Relaxed structures: In0.5Al0.125Ga0.375As/Al0.0625Ga0.9375As0.75Sb0.25 on In0.375Al0.625As(001)

Each layer is strained to the substrate's lattice, and an alloy is one quasirandom cell.

Bulk Al0.0625Ga0.9375As0.75Sb0.25, strained in its (001) plane (1 Al, 12 As, 15 Ga and 4 Sb atoms), relaxed in r2SCAN+rVV10:
32
Lattice="8.235 0 0 0 8.235 0 0 0 11.4333" pbc="T T T"
Ga 4.143 0.007 0.742
Ga 8.123 4.022 0.734
Ga 4.223 4.115 0.667
Al 8.221 0.097 0.826
As 2.078 0.02 2.174
As 6.164 0.015 2.169
Sb 2.069 4.105 2.162
As 6.158 4.1 2.171
Ga 6.173 6.18 3.531
Ga 6.158 2.054 3.551
Ga 2.057 6.265 3.642
Ga 2.075 1.977 3.667
As 4.164 2.044 4.976
As 8.187 2.043 4.977
As 4.161 6.191 4.974
As 8.186 6.194 4.975
Ga 4.204 4.103 6.333
Ga 4.222 0.014 6.355
Ga 8.125 0 6.378
Ga 8.141 4.119 6.357
Sb 2.072 0.014 7.838
As 6.157 0.013 7.832
Sb 2.073 4.1 7.836
As 6.155 4.103 7.825
Ga 6.1 6.187 9.185
Ga 6.165 2.045 9.26
Ga 2.058 2.059 9.444
Ga 2.167 6.172 9.374
As 4.161 2.047 10.744
As 8.181 2.036 10.742
As 4.184 6.191 10.745
Sb 8.196 6.188 10.743

A superlattice of the two layers (5 Al, 43 As, 29 Ga, 14 In and 5 Sb atoms), relaxed in r2SCAN:
96
Lattice="8.235 0 0 0 8.235 0 0 0 34.8903" pbc="T T T"
In 8.219 4.136 0.675
Al 4.135 4.151 0.657
In 4.161 8.202 0.737
In 8.185 8.219 0.723
As 2.173 4.126 2.099
As 2.051 0.003 2.243
As 6.064 4.212 2.182
As 6.178 8.14 2.372
Ga 6.137 6.12 3.739
In 2.101 2.109 3.753
In 6.137 2.114 3.761
In 2.089 6.136 3.755
As 8.123 6.064 5.172
As 0.002 2.172 5.288
As 4.224 6.172 5.281
As 4.117 2.061 5.405
Ga 4.146 4.152 6.699
Ga 8.193 4.156 6.694
Al 4.151 8.201 6.704
In 8.194 8.202 6.695
As 2.055 4.217 8.01
As 6.167 4.121 8.12
As 2.163 8.127 8.114
As 6.064 0.004 8.225
In 2.095 2.091 9.544
Ga 2.095 6.133 9.523
Ga 6.142 6.146 9.538
Ga 6.136 2.096 9.552
As 0.004 6.163 10.832
As 8.126 2.064 10.95
As 4.116 6.054 10.956
As 4.225 2.176 11.08
Al 4.156 4.158 12.52
In 8.189 4.156 12.493
In 4.141 8.192 12.469
In 8.198 8.189 12.464
As 2.149 4.121 13.913
As 2.05 0.001 13.998
As 6.08 4.238 14.055
As 6.171 8.113 14.087
In 2.077 2.087 15.54
In 6.158 2.053 15.513
In 2.067 6.152 15.544
Ga 6.159 6.182 15.568
As 8.135 6.177 17.027
As 4.131 2.044 17.139
As 8.222 2.051 17.101
As 4.208 6.191 17.059
Ga 4.216 4.137 18.424
Ga 8.133 4.132 18.403
Al 8.221 8.216 18.448
Ga 4.128 8.216 18.496
As 6.189 8.226 19.849
Sb 2.05 4.143 19.874
As 6.182 4.121 19.867
As 2.043 8.211 19.867
Ga 6.188 2.048 21.216
Ga 6.178 6.183 21.238
Ga 2.048 1.971 21.318
Ga 2.054 6.269 21.374
As 4.161 2.042 22.615
As 8.191 2.04 22.667
As 4.166 6.193 22.674
As 8.182 6.193 22.685
Ga 4.221 0.028 24.025
Ga 4.204 4.089 24.005
Ga 8.141 4.114 24.045
Ga 8.124 0.002 24.066
Sb 2.075 0.016 25.514
As 6.154 0.02 25.504
Sb 2.075 4.098 25.516
As 6.154 4.098 25.5
Ga 6.107 6.19 26.849
Ga 6.168 2.043 26.929
Ga 2.172 6.175 27.05
Ga 2.058 2.056 27.119
As 4.17 2.046 28.401
As 8.178 2.026 28.412
As 4.195 6.194 28.406
Sb 8.197 6.196 28.421
Ga 4.233 4.112 29.747
Ga 4.158 0.013 29.828
Ga 8.116 4.013 29.824
Al 8.219 0.104 29.95
Sb 2.077 4.094 31.218
As 2.107 0.037 31.259
As 6.147 0.025 31.291
As 6.154 4.095 31.263
Ga 6.163 6.171 32.627
Ga 6.133 2.067 32.679
Ga 2.081 6.257 32.674
Ga 2.114 1.993 32.757
As 8.211 2.039 34.014
As 8.226 6.2 33.974
As 4.156 2.126 34.149
As 4.135 6.11 34.054
